Relaxed structures from a DFT study of the etch step (*O)2SiF2 + CHF3(g) → (*O)SiF3 + *OCHF2 (CHF3 breaking the Si-O back bond; once the site has reacted with 1 HF) on α-cristobalite SiO2(101) with 4.9 F per nm²

They can include metastable forms, forms that only their symmetry keeps from distorting, and reference structures, such as a clean host or a free molecule. Many lattices were held, and may come from another functional. Learned potentials proposed many of the starting structures, and made any amorphous part.

A slab (1 C, 12 F, 10 H, 56 O and 32 Si atoms), relaxed in r2SCAN+rVV10 with the first 40 atoms held:
111
Lattice="12.8567 0 0 -2.0524 12.6918 0 0 0 25" pbc="T T F"
H 7.08 2.814 6
H 3.353 5.987 6
H -0.375 9.16 6
H 8.755 12.333 6
H 1.73 0.184 6.474
H 10.859 3.357 6.474
H 7.132 6.53 6.474
H 3.405 9.703 6.474
O 5.86 1.102 7.332
O 2.133 4.275 7.332
O 11.262 7.448 7.332
O 7.535 10.621 7.332
Si 6.589 2.542 7.355
Si 2.862 5.715 7.355
Si -0.866 8.888 7.355
Si 8.264 12.061 7.355
Si 2.254 0.294 7.843
O 9.266 0.518 7.774
Si 11.383 3.467 7.843
O 5.539 3.691 7.774
Si 7.656 6.64 7.843
O 1.812 6.864 7.774
Si 3.929 9.813 7.843
O 10.942 10.037 7.774
O 0 2.816 7.898
O 9.129 5.989 7.898
O 5.402 9.162 7.898
O 1.675 12.335 7.898
Si 5.232 0.017 8.345
O 2.383 1.84 8.29
Si 1.505 3.19 8.345
O 11.512 5.013 8.29
Si 10.634 6.363 8.345
O 7.785 8.186 8.29
Si 6.907 9.536 8.345
O 4.058 11.358 8.29
O 7.806 2.577 8.414
O 4.078 5.75 8.414
O 0.351 8.923 8.414
O 9.48 12.096 8.414
Si 9.1 1.714 8.847
Si 1.651 8.064 8.844
Si 10.778 11.239 8.844
O 10.405 2.671 8.871
Si 5.377 4.891 8.852
O 6.682 5.845 8.868
O 2.951 9.025 8.867
O -0.774 12.197 8.869
O 5.241 0.636 9.847
O 1.521 3.887 9.795
O 10.671 7.007 9.828
O 6.977 10.176 9.823
O 8.896 1.104 10.339
O 5.195 4.292 10.342
O 1.47 7.45 10.325
O 10.583 10.647 10.329
Si 1.126 3.642 11.333
O 9.497 5.253 11.347
Si 10.17 6.72 11.335
O 5.782 8.391 11.317
Si 6.426 9.873 11.313
Si 4.713 0.446 11.357
O 11.249 0.769 11.48
O 0.63 2.116 11.463
O 1.98 11.692 11.514
Si 9.732 1.264 11.711
O 5.243 10.888 11.715
H 5.405 11.839 11.701
O 3.655 1.597 11.759
O 7.357 3.784 11.79
Si 5.877 4.423 11.809
O -0.015 4.682 11.794
O 3.608 6.96 11.824
Si 2.132 7.612 11.793
O 9.086 7.828 11.777
O -0.124 10.111 11.78
Si -1.603 10.757 11.797
Si 12.656 0.99 12.238
O 9.741 2.791 12.221
O 2.434 3.88 12.241
O 2.279 9.17 12.188
O 6.053 0.598 12.305
Si 8.846 4.125 12.29
O 5.994 5.966 12.259
Si 5.11 7.308 12.294
O 7.679 9.968 12.34
Si 1.346 10.467 12.339
O -1.439 12.301 12.256
O 11.418 6.802 12.355
O 9.076 0.298 12.839
Si 3.557 2.856 12.778
Si -0.16 5.937 12.81
O 1.167 6.845 12.832
Si 8.95 9.082 12.791
O 10.308 9.943 12.807
O 4.973 3.608 12.868
C 6.075 0.313 13.645
F 12.381 1.482 13.709
F 8.827 4.649 13.772
F 5.097 7.878 13.761
F 1.254 10.85 13.86
H 4.39 11.999 13.856
F 4.831 0.449 14.173
F 3.104 2.392 14.204
F 8.701 8.555 14.247
F 6.861 1.225 14.262
F -0.398 5.399 14.264
F 8.825 11.825 14.325
Si 7.424 12.531 14.33
F 6.365 11.505 14.854
F 9.556 1.062 15.297
